Relaxed structures from a DFT study of interstitial Ar at the intrinsic stacking fault on (111) in Si (Fd-3m)

They can include metastable forms, forms that only their symmetry keeps from distorting, and reference structures, such as a clean host or a free molecule. Many lattices were held, and may come from another functional. Learned potentials proposed many of the starting structures, and made any amorphous part.

A periodic cell with the fault and a point defect at one site (1 Ar and 192 Si atoms), relaxed in r2SCAN:
193
Lattice="11.54 -6.6626 0 0 13.3252 0 0 0 25.1684" pbc="T T T"
Si 9.613 -3.33 2.327
Si 0.005 0.003 2.321
Si 3.846 0.001 2.331
Si 7.686 0.003 2.321
Si 11.536 0 2.327
Si 1.924 3.33 2.331
Si 5.768 3.33 2.331
Si 9.618 3.332 2.327
Si 3.845 6.655 2.321
Si 7.695 6.663 2.327
Si 1.923 9.991 2.327
Si 5.768 9.991 2.327
Si 7.692 -4.442 3.113
Si 11.537 -4.44 3.109
Si 5.768 -1.113 3.109
Si 9.606 -1.106 3.1
Si 3.846 2.221 3.123
Si 7.694 2.222 3.109
Si 1.92 5.552 3.109
Si 5.771 5.552 3.109
Si 9.625 5.557 3.1
Si -0.001 8.883 3.113
Si 3.846 8.872 3.1
Si 1.923 12.212 3.109
Si 9.601 -1.101 5.449
Si 9.632 5.561 5.449
Si 3.846 8.866 5.45
Si 7.693 -4.442 5.468
Si 11.536 -4.439 5.462
Si 5.77 -1.115 5.462
Si 3.847 2.221 5.479
Si 7.697 2.223 5.462
Si 1.919 5.555 5.462
Si 5.774 5.555 5.462
Si 0 8.884 5.468
Si 1.923 12.21 5.462
Si 11.52 -2.209 6.218
Si 1.915 1.106 6.247
Si 5.778 1.106 6.247
Si 3.847 4.452 6.247
Si 7.713 4.453 6.218
Si 3.846 11.082 6.218
Si 9.617 -5.549 6.252
Si 7.69 -2.222 6.252
Si 9.616 1.113 6.252
Si 1.921 7.771 6.253
Si 5.772 7.772 6.253
Si 0.003 11.104 6.252
Si 9.62 -5.54 8.608
Si 7.682 -2.223 8.608
Si 11.458 -2.173 8.56
Si 1.898 1.096 8.594
Si 5.796 1.097 8.595
Si 9.614 1.122 8.608
Si 3.847 4.473 8.595
Si 7.776 4.49 8.56
Si 1.915 7.765 8.609
Si 5.779 7.766 8.609
Si 3.847 11.011 8.56
Si 0.012 11.102 8.608
Si 9.596 -3.326 9.4
Si 3.848 -0.139 9.357
Si 7.706 -0.006 9.401
Si 11.526 0.016 9.4
Si 9.638 3.337 9.4
Si 1.802 3.403 9.357
Si 5.893 3.403 9.357
Si 3.847 6.678 9.401
Si 7.708 6.679 9.4
Si 11.528 6.656 9.4
Si 1.918 9.975 9.4
Si 5.776 9.975 9.4
Ar 3.848 2.222 10.587
Si 9.596 -3.325 11.775
Si 3.848 -0.142 11.815
Si 7.706 -0.006 11.777
Si 11.526 0.016 11.775
Si 9.639 3.337 11.775
Si 1.8 3.404 11.815
Si 5.896 3.404 11.815
Si 3.847 6.678 11.778
Si 7.709 6.679 11.775
Si 11.529 6.657 11.777
Si 1.919 9.974 11.775
Si 5.776 9.974 11.775
Si 9.62 -5.539 12.572
Si 7.681 -2.224 12.572
Si 11.457 -2.172 12.618
Si 1.899 1.097 12.583
Si 5.796 1.097 12.583
Si 9.615 1.124 12.572
Si 3.848 4.471 12.583
Si 7.778 4.491 12.618
Si 1.914 7.765 12.572
Si 5.78 7.765 12.572
Si 3.847 11.009 12.618
Si 0.013 11.101 12.572
Si 9.617 -5.548 14.946
Si 7.689 -2.222 14.946
Si 1.914 1.105 14.949
Si 5.78 1.105 14.949
Si 9.616 1.114 14.946
Si 3.847 4.453 14.949
Si 1.92 7.771 14.946
Si 5.772 7.771 14.946
Si 0.004 11.104 14.946
Si 11.521 -2.21 14.977
Si 7.712 4.452 14.977
Si 3.846 11.084 14.977
Si 9.606 -3.333 15.747
Si 3.847 -0.003 15.727
Si 7.698 -0.002 15.74
Si 11.536 0.01 15.747
Si 1.921 3.333 15.727
Si 5.773 3.334 15.727
Si 9.627 3.33 15.747
Si 3.847 6.668 15.74
Si 7.697 6.673 15.747
Si 11.536 6.66 15.74
Si 1.917 9.986 15.747
Si 5.776 9.986 15.747
Si 9.611 -3.333 18.097
Si 3.846 -0.002 18.081
Si 7.695 -0.002 18.091
Si 11.538 0.004 18.097
Si 1.921 3.332 18.081
Si 5.77 3.332 18.081
Si 9.62 3.329 18.097
Si 3.846 6.665 18.091
Si 7.693 6.667 18.097
Si 11.536 6.661 18.091
Si 1.918 9.99 18.097
Si 5.772 9.99 18.097
Si 7.692 -4.442 18.885
Si 1.923 -1.11 18.869
Si 5.769 -1.111 18.869
Si 9.617 -1.111 18.876
Si -0.001 2.221 18.869
Si 3.846 2.221 18.862
Si 7.692 2.22 18.869
Si 1.922 5.552 18.87
Si 5.769 5.552 18.87
Si 9.615 5.551 18.876
Si -0.001 8.883 18.885
Si 3.846 8.884 18.876
Si 1.922 -1.111 21.223
Si 5.767 -1.111 21.223
Si 9.616 -1.112 21.228
Si -0.001 2.22 21.223
Si 3.845 2.22 21.216
Si 7.691 2.22 21.223
Si 11.538 2.22 21.234
Si 1.922 5.55 21.223
Si 5.768 5.55 21.223
Si 9.614 5.551 21.228
Si 3.845 8.883 21.228
Si 7.692 8.882 21.234
Si 9.617 -5.553 22.009
Si 3.845 -2.221 22.009
Si 7.691 -2.22 22.009
Si 1.924 1.111 22.004
Si 5.766 1.111 22.004
Si 9.613 1.11 22.009
Si -0.001 4.44 22.009
Si 3.845 4.439 22.004
Si 7.691 4.44 22.009
Si 1.922 7.771 22.009
Si 5.768 7.771 22.009
Si -0.001 11.105 22.009
Si 9.616 -5.553 24.361
Si 3.845 -2.221 24.362
Si 7.69 -2.221 24.361
Si 1.924 1.111 24.357
Si 5.765 1.111 24.357
Si 9.613 1.11 24.361
Si -0.001 4.44 24.363
Si 3.845 4.438 24.357
Si 7.691 4.44 24.363
Si 1.922 7.77 24.361
Si 5.768 7.77 24.361
Si 0 11.104 24.361
Si 9.614 -3.332 25.143
Si 0.002 0.001 25.139
Si 3.845 0.001 25.145
Si 7.688 0.001 25.139
Si 11.537 0 25.143
Si 1.923 3.33 25.145
Si 5.767 3.33 25.145
Si 9.616 3.331 25.143
Si 3.845 6.657 25.139
Si 7.693 6.662 25.143
Si 1.922 9.992 25.143
Si 5.768 9.992 25.143

A periodic cell with the fault and a point defect at one site (1 Ar and 192 Si atoms), relaxed in r2SCAN:
193
Lattice="11.54 -6.6626 0 0 13.3252 0 0 0 25.1684" pbc="T T T"
Si 5.772 -3.333 2.327
Si 9.622 -3.336 2.331
Si 0.004 -0.002 2.331
Si 3.844 0 2.321
Si 7.695 -0.002 2.327
Si 1.926 3.327 2.331
Si 5.776 3.33 2.327
Si 9.621 3.325 2.327
Si 0.004 6.652 2.321
Si 3.853 6.66 2.327
Si 7.704 6.663 2.321
Si 1.927 9.988 2.327
Si 7.696 -4.443 3.109
Si 5.765 -1.108 3.101
Si 9.618 -1.113 3.109
Si 0.005 2.218 3.122
Si 3.853 2.219 3.109
Si 7.698 2.218 3.113
Si 1.93 5.549 3.109
Si 9.622 5.547 3.109
Si 5.783 5.554 3.1
Si 0.004 8.87 3.1
Si 3.851 8.88 3.113
Si 1.927 12.209 3.109
Si 5.758 -1.104 5.45
Si 5.79 5.559 5.449
Si 0.004 8.861 5.449
Si 7.694 -4.442 5.462
Si 9.617 -1.111 5.462
Si 0.004 2.218 5.479
Si 3.855 2.22 5.461
Si 7.697 2.218 5.468
Si 9.621 5.544 5.461
Si 1.932 5.552 5.461
Si 3.851 8.881 5.468
Si 1.927 12.207 5.462
Si 7.677 -2.212 6.218
Si 1.936 1.103 6.247
Si 0.005 4.448 6.246
Si 3.871 4.451 6.218
Si 9.613 7.765 6.246
Si 0.004 11.078 6.218
Si 5.774 1.111 6.253
Si 9.618 1.105 6.253
Si 7.7 4.438 6.253
Si 1.93 7.768 6.253
Si 5.775 7.774 6.253
Si 3.848 11.1 6.253
Si 7.616 -2.176 8.56
Si 1.954 1.093 8.594
Si 5.77 1.12 8.609
Si 9.612 1.098 8.609
Si 7.71 4.436 8.609
Si 0.004 4.469 8.593
Si 3.933 4.487 8.56
Si 1.937 7.761 8.609
Si 5.779 7.783 8.609
Si 9.595 7.755 8.593
Si 0.004 11.007 8.56
Si 3.838 11.099 8.609
Si 9.5 -3.264 9.357
Si 3.863 -0.01 9.402
Si 7.682 0.013 9.401
Si 5.795 3.335 9.401
Si 9.616 3.307 9.401
Si 2.05 3.4 9.357
Si 0.005 6.674 9.401
Si 3.867 6.676 9.401
Si 7.686 6.653 9.401
Si 1.933 9.97 9.401
Si 5.754 9.998 9.401
Si 0.005 13.182 9.356
Ar 0.004 2.217 10.587
Si 9.497 -3.262 11.815
Si 3.863 -0.01 11.778
Si 7.682 0.013 11.776
Si 5.796 3.334 11.775
Si 9.616 3.307 11.775
Si 2.052 3.401 11.815
Si 0.005 6.674 11.778
Si 3.868 6.676 11.775
Si 7.687 6.653 11.778
Si 1.934 9.97 11.776
Si 5.754 9.998 11.776
Si 0.005 13.179 11.815
Si 7.615 -2.175 12.619
Si 1.953 1.094 12.583
Si 5.771 1.121 12.573
Si 9.611 1.098 12.572
Si 7.711 4.435 12.572
Si 0.005 4.468 12.584
Si 3.935 4.487 12.618
Si 1.939 7.76 12.572
Si 5.778 7.784 12.572
Si 9.596 7.756 12.584
Si 0.005 11.005 12.618
Si 3.838 11.097 12.573
Si 1.937 1.102 14.949
Si 5.773 1.111 14.947
Si 9.618 1.104 14.946
Si 0.005 4.449 14.95
Si 7.702 4.438 14.946
Si 1.931 7.767 14.946
Si 5.776 7.774 14.946
Si 9.612 7.764 14.95
Si 3.847 11.1 14.947
Si 7.679 -2.213 14.978
Si 3.87 4.449 14.977
Si 0.004 11.079 14.977
Si 9.618 -3.333 15.727
Si 3.855 -0.006 15.74
Si 7.694 0.007 15.748
Si 1.931 3.33 15.727
Si 5.785 3.327 15.748
Si 9.614 3.32 15.748
Si 0.005 6.664 15.74
Si 3.856 6.669 15.748
Si 7.694 6.657 15.74
Si 1.934 9.982 15.748
Si 5.764 9.989 15.748
Si 0.004 13.318 15.727
Si 9.619 -3.334 18.081
Si 3.853 -0.006 18.091
Si 7.696 0.001 18.098
Si 1.928 3.328 18.081
Si 5.778 3.326 18.097
Si 9.617 3.325 18.097
Si 0.004 6.663 18.091
Si 3.851 6.664 18.097
Si 7.694 6.657 18.091
Si 1.931 9.987 18.097
Si 5.769 9.989 18.098
Si 0.004 13.32 18.081
Si 7.698 -4.445 18.87
Si 5.775 -1.114 18.877
Si 9.621 -1.114 18.87
Si 0.004 2.217 18.862
Si 3.85 2.217 18.869
Si 7.697 2.218 18.885
Si 1.927 5.548 18.869
Si 5.773 5.548 18.876
Si 9.62 5.549 18.869
Si 0.004 8.881 18.876
Si 3.85 8.88 18.885
Si 1.927 12.211 18.87
Si 7.698 -4.445 21.224
Si 5.775 -1.115 21.229
Si 9.621 -1.115 21.224
Si 0.004 2.217 21.216
Si 3.85 2.217 21.223
Si 7.697 2.217 21.234
Si 1.927 5.547 21.223
Si 5.773 5.548 21.228
Si 9.621 5.549 21.223
Si 0.004 8.88 21.229
Si 3.85 8.88 21.234
Si 1.927 12.211 21.224
Si 9.623 -5.555 22.004
Si 3.85 -2.223 22.009
Si 7.698 -2.225 22.01
Si 1.925 1.108 22.004
Si 5.772 1.107 22.009
Si 9.621 1.105 22.01
Si 0.004 4.436 22.004
Si 3.85 4.437 22.009
Si 7.698 4.44 22.009
Si 1.926 7.768 22.009
Si 5.776 7.77 22.009
Si 0.004 11.102 22.009
Si 9.623 -5.554 24.357
Si 3.85 -2.224 24.361
Si 7.698 -2.225 24.363
Si 1.925 1.108 24.357
Si 5.773 1.107 24.361
Si 9.621 1.105 24.361
Si 0.004 4.435 24.357
Si 3.85 4.437 24.362
Si 7.699 4.439 24.361
Si 1.927 7.768 24.361
Si 5.776 7.77 24.361
Si 0.004 11.102 24.362
Si 5.773 -3.334 25.143
Si 9.622 -3.336 25.145
Si 0.004 -0.002 25.145
Si 3.847 -0.002 25.139
Si 7.696 -0.003 25.143
Si 1.927 3.327 25.145
Si 5.775 3.328 25.142
Si 9.621 3.327 25.143
Si 0.004 6.654 25.139
Si 3.852 6.659 25.142
Si 7.701 6.661 25.139
Si 1.927 9.989 25.143

A periodic cell with the fault and a point defect at one site (1 Ar and 192 Si atoms), relaxed in r2SCAN:
193
Lattice="11.54 -6.6626 0 0 13.3252 0 0 0 25.1684" pbc="T T T"
Ar 3.845 2.22 0.767
Si 9.6 -3.323 2.337
Si 0.009 0.005 2.334
Si 7.684 0.005 2.334
Si 11.524 0.01 2.337
Si 9.632 3.34 2.337
Si 3.846 6.652 2.334
Si 7.709 6.672 2.337
Si 1.922 9.975 2.337
Si 5.77 9.975 2.337
Si 3.846 -0.081 2.393
Si 1.853 3.372 2.393
Si 5.839 3.372 2.393
Si 7.693 -4.442 3.125
Si 11.504 -4.439 3.146
Si 5.785 -1.143 3.146
Si 9.606 -1.104 3.123
Si 7.728 2.223 3.146
Si 1.903 5.582 3.146
Si 5.789 5.581 3.146
Si 9.627 5.558 3.123
Si -0.001 8.884 3.125
Si 3.846 8.871 3.123
Si 1.908 12.183 3.146
Si 3.847 2.221 3.311
Si 7.693 -4.442 5.483
Si 11.529 -4.444 5.498
Si 5.777 -1.118 5.498
Si 9.615 -1.11 5.481
Si 7.703 2.218 5.498
Si 1.92 5.562 5.498
Si 5.773 5.562 5.498
Si 9.617 5.553 5.481
Si 0 8.883 5.483
Si 3.846 8.882 5.481
Si 1.916 12.207 5.498
Si 3.847 2.221 5.619
Si 7.699 -2.224 6.276
Si 11.537 -2.219 6.269
Si 1.902 1.098 6.298
Si 5.791 1.098 6.299
Si 9.623 1.107 6.276
Si 7.696 4.443 6.269
Si 11.534 4.438 6.276
Si 3.847 4.466 6.299
Si 1.923 7.78 6.276
Si 5.77 7.78 6.276
Si 9.61 7.769 6.277
Si 3.846 11.101 6.269
Si 7.698 -2.224 8.627
Si 11.538 -2.22 8.622
Si 1.91 1.103 8.642
Si 5.782 1.103 8.642
Si 9.621 1.107 8.627
Si 7.694 4.442 8.622
Si 11.535 4.439 8.627
Si 3.846 4.456 8.642
Si 1.923 7.778 8.627
Si 5.77 7.778 8.627
Si 9.612 7.77 8.627
Si 3.846 11.103 8.622
Si 5.771 -3.328 9.412
Si 9.619 -3.334 9.412
Si 3.847 -0.002 9.409
Si 7.703 -0.006 9.421
Si 1.921 3.332 9.409
Si 5.772 3.332 9.41
Si 9.615 3.329 9.412
Si 0.003 6.662 9.412
Si 3.847 6.674 9.421
Si 7.69 6.662 9.412
Si 11.53 6.657 9.421
Si 1.922 9.997 9.412
Si 5.77 -3.33 11.78
Si 9.618 -3.332 11.78
Si 3.847 -0.001 11.778
Si 7.697 -0.002 11.786
Si 1.923 3.332 11.778
Si 5.771 3.332 11.778
Si 9.615 3.331 11.78
Si 0.002 6.662 11.78
Si 3.847 6.667 11.786
Si 7.692 6.662 11.78
Si 11.536 6.661 11.786
Si 1.924 9.996 11.78
Si 3.847 -2.22 12.57
Si 7.694 -2.223 12.57
Si 1.923 1.11 12.566
Si 5.77 1.11 12.566
Si 9.619 1.11 12.57
Si 0 4.441 12.57
Si 3.847 4.442 12.566
Si 7.693 4.441 12.57
Si 1.922 7.775 12.57
Si 5.771 7.775 12.57
Si 9.614 7.773 12.57
Si -0.001 11.102 12.57
Si 9.617 -5.551 14.936
Si 3.847 -2.221 14.939
Si 7.692 -2.221 14.936
Si 1.925 1.112 14.934
Si 5.768 1.111 14.934
Si 9.616 1.111 14.936
Si 0 4.442 14.939
Si 3.847 4.439 14.934
Si 7.693 4.441 14.939
Si 1.923 7.772 14.936
Si 5.771 7.772 14.936
Si 0.001 11.104 14.936
Si 9.615 -3.33 15.721
Si 0.003 0.002 15.717
Si 3.847 0.001 15.724
Si 7.691 0.002 15.717
Si 11.538 0.001 15.721
Si 1.924 3.331 15.724
Si 5.769 3.331 15.724
Si 9.619 3.332 15.721
Si 3.847 6.66 15.717
Si 7.695 6.664 15.721
Si 1.924 9.992 15.721
Si 5.77 9.992 15.721
Si 9.612 -3.328 18.069
Si 0.006 0.003 18.065
Si 3.846 0.001 18.076
Si 7.687 0.003 18.065
Si 11.535 0.002 18.069
Si 1.924 3.331 18.076
Si 5.769 3.331 18.076
Si 9.621 3.334 18.069
Si 3.846 6.655 18.065
Si 7.698 6.665 18.069
Si 1.923 9.988 18.069
Si 5.769 9.988 18.069
Si 11.535 -4.438 18.847
Si 5.769 -1.117 18.847
Si 9.607 -1.105 18.843
Si 7.698 2.225 18.847
Si 1.917 5.555 18.847
Si 5.776 5.555 18.847
Si 9.626 5.558 18.843
Si 3.847 8.872 18.843
Si 1.924 12.208 18.847
Si 7.693 -4.442 18.856
Si 3.847 2.221 18.866
Si 0 8.883 18.856
Si 7.693 -4.442 21.21
Si 11.529 -4.436 21.197
Si 5.77 -1.123 21.197
Si 9.6 -1.101 21.191
Si 3.846 2.221 21.222
Si 7.704 2.226 21.197
Si 1.912 5.559 21.197
Si 5.78 5.559 21.197
Si 9.632 5.561 21.192
Si 0 8.883 21.21
Si 3.846 8.865 21.192
Si 1.922 12.202 21.197
Si 9.615 -5.55 21.995
Si 7.691 -2.223 21.995
Si 11.518 -2.208 21.964
Si 1.905 1.1 21.964
Si 5.788 1.1 21.964
Si 9.617 1.113 21.995
Si 3.846 4.463 21.964
Si 7.715 4.454 21.964
Si 1.92 7.772 21.995
Si 5.773 7.772 21.995
Si 0.001 11.102 21.995
Si 3.846 11.079 21.964
Si 11.429 -2.157 24.308
Si 1.856 1.072 24.3
Si 5.836 1.072 24.3
Si 3.846 4.519 24.3
Si 7.803 4.505 24.308
Si 3.847 10.976 24.308
Si 9.615 -5.537 24.353
Si 7.68 -2.23 24.353
Si 9.617 1.126 24.353
Si 1.909 7.766 24.353
Si 5.784 7.766 24.353
Si 0.012 11.095 24.353
Si 9.587 -3.329 25.146
Si 3.847 -0.175 25.081
Si 7.722 -0.017 25.139
Si 11.523 0.024 25.146
Si 9.645 3.333 25.146
Si 1.771 3.42 25.081
Si 5.921 3.419 25.082
Si 11.51 6.646 25.139
Si 3.846 6.697 25.139
Si 7.709 6.687 25.146
Si 1.91 9.968 25.146
Si 5.783 9.967 25.146

A periodic cell with the fault and a point defect at one site (1 Ar and 192 Si atoms), relaxed in r2SCAN:
193
Lattice="11.54 -6.6626 0 0 13.3252 0 0 0 25.1684" pbc="T T T"
Ar 1.928 1.113 1.542
Si 9.592 -3.31 2.34
Si 7.727 0.002 2.332
Si 11.532 0.029 2.332
Si 9.606 3.31 2.332
Si 5.805 3.352 2.339
Si 3.865 6.692 2.332
Si 7.669 6.664 2.332
Si 1.929 9.963 2.34
Si 5.791 9.973 2.332
Si 4.003 -0.084 2.395
Si 1.928 3.509 2.395
Si 11.394 6.579 2.396
Si 9.635 -1.098 3.126
Si 7.7 2.209 3.126
Si 11.531 2.231 3.125
Si 5.763 5.564 3.126
Si 3.866 8.893 3.126
Si 7.697 8.871 3.125
Si 11.478 -4.4 3.178
Si 5.886 -1.171 3.17
Si 3.918 2.262 3.176
Si 9.511 5.492 3.17
Si 1.929 5.683 3.17
Si 1.929 12.141 3.178
Si 7.698 -4.441 5.483
Si 11.527 -4.427 5.514
Si 5.797 -1.12 5.514
Si 9.623 -1.104 5.483
Si 3.87 2.235 5.513
Si 7.699 2.222 5.483
Si 9.601 5.543 5.514
Si 1.928 5.58 5.514
Si 5.774 5.558 5.483
Si 0.002 8.887 5.483
Si 3.855 8.887 5.483
Si 1.929 12.197 5.514
Si 3.863 -2.225 6.281
Si 7.714 -2.227 6.286
Si 1.929 1.114 6.256
Si 5.786 1.108 6.28
Si 9.622 1.114 6.268
Si 7.683 4.436 6.286
Si 11.535 4.439 6.28
Si 0.005 4.458 6.281
Si 3.852 4.457 6.28
Si 1.929 7.794 6.286
Si 5.776 7.776 6.268
Si 9.611 7.771 6.28
Si 3.858 -2.221 8.629
Si 7.707 -2.224 8.633
Si 1.928 1.113 8.611
Si 5.78 1.109 8.629
Si 9.621 1.113 8.621
Si 7.688 4.439 8.633
Si 11.538 4.442 8.629
Si 0.005 4.452 8.629
Si 3.851 4.451 8.629
Si 1.928 7.787 8.633
Si 5.775 7.776 8.621
Si 9.616 7.772 8.629
Si 5.78 -3.331 9.413
Si 9.628 -3.332 9.415
Si 0.005 0.003 9.405
Si 3.851 0.003 9.405
Si 7.703 0 9.412
Si 1.928 3.334 9.405
Si 5.769 3.331 9.416
Si 9.617 3.332 9.412
Si 0.005 6.671 9.413
Si 3.851 6.671 9.412
Si 7.694 6.663 9.412
Si 1.928 10.004 9.415
Si 5.775 -3.33 11.78
Si 9.623 -3.329 11.782
Si 0.005 0.003 11.774
Si 3.85 0.003 11.775
Si 7.699 0.003 11.78
Si 1.928 3.333 11.775
Si 5.773 3.333 11.782
Si 9.62 3.333 11.779
Si 0.004 6.667 11.78
Si 3.852 6.667 11.78
Si 7.696 6.665 11.779
Si 1.928 9.999 11.782
Si 9.621 -5.551 12.566
Si 3.852 -2.217 12.566
Si 7.698 -2.218 12.566
Si 1.927 1.113 12.567
Si 5.774 1.112 12.566
Si 9.621 1.113 12.571
Si 0.006 4.445 12.566
Si 3.849 4.445 12.566
Si 7.698 4.445 12.566
Si 1.928 7.776 12.566
Si 5.774 7.776 12.571
Si 0.003 11.108 12.566
Si 9.621 -5.549 14.933
Si 3.851 -2.218 14.934
Si 7.694 -2.216 14.932
Si 1.927 1.113 14.937
Si 5.774 1.113 14.934
Si 9.621 1.113 14.938
Si 0.004 4.444 14.934
Si 3.851 4.444 14.934
Si 7.701 4.447 14.932
Si 1.928 7.772 14.932
Si 5.774 7.776 14.938
Si 0.005 11.107 14.933
Si 5.773 -3.327 15.72
Si 9.616 -3.326 15.712
Si 0.003 0.002 15.721
Si 3.852 0.003 15.721
Si 7.696 0.004 15.72
Si 1.928 3.335 15.721
Si 5.779 3.337 15.712
Si 9.623 3.335 15.72
Si 0.005 6.664 15.72
Si 3.851 6.664 15.72
Si 7.699 6.666 15.72
Si 1.928 9.992 15.712
Si 5.771 -3.328 18.07
Si 9.611 -3.323 18.059
Si 0.002 0.002 18.071
Si 3.852 0.002 18.071
Si 7.695 0.005 18.07
Si 1.927 3.336 18.071
Si 5.783 3.339 18.059
Si 9.624 3.335 18.07
Si 0.003 6.662 18.07
Si 3.851 6.662 18.07
Si 7.699 6.668 18.07
Si 1.927 9.985 18.059
Si 7.693 -4.436 18.85
Si 11.531 -4.432 18.834
Si 9.616 -1.105 18.85
Si 3.863 2.231 18.834
Si 7.701 2.227 18.85
Si 5.779 5.557 18.85
Si 0.004 8.881 18.85
Si 3.85 8.881 18.85
Si 1.927 12.203 18.834
Si 5.775 -1.108 18.856
Si 1.927 5.556 18.856
Si 9.62 5.554 18.855
Si 7.691 -4.435 21.202
Si 11.523 -4.426 21.179
Si 5.777 -1.109 21.209
Si 9.614 -1.104 21.202
Si 3.872 2.236 21.179
Si 7.703 2.228 21.202
Si 1.927 5.558 21.21
Si 5.78 5.558 21.202
Si 9.618 5.553 21.209
Si 0.004 8.879 21.202
Si 3.85 8.879 21.202
Si 1.927 12.193 21.179
Si 1.928 1.113 21.857
Si 9.61 -5.547 21.981
Si 7.699 -2.219 21.998
Si 11.536 -2.21 21.981
Si 5.784 1.116 21.981
Si 9.62 1.113 21.995
Si 7.696 4.444 21.998
Si 3.858 4.452 21.981
Si 1.927 7.777 21.998
Si 5.774 7.776 21.995
Si 0.001 11.097 21.981
Si 3.854 11.097 21.981
Si 1.927 1.113 24.166
Si 11.528 -2.186 24.333
Si 5.81 1.112 24.333
Si 11.525 4.415 24.332
Si 3.867 4.476 24.333
Si 9.586 7.774 24.333
Si 3.871 11.077 24.333
Si 7.708 -2.224 24.356
Si 9.621 1.113 24.354
Si 7.688 4.439 24.355
Si 1.928 7.788 24.356
Si 5.774 7.776 24.354
Si 5.79 -3.338 25.142
Si 9.63 -3.333 25.145
Si 3.921 -0.037 25.083
Si 7.714 -0.006 25.142
Si 5.766 3.33 25.144
Si 9.606 3.325 25.141
Si 1.928 3.415 25.084
Si 11.474 6.625 25.084
Si 0.004 6.684 25.142
Si 3.852 6.684 25.142
Si 7.682 6.657 25.141
Si 1.928 10.007 25.144
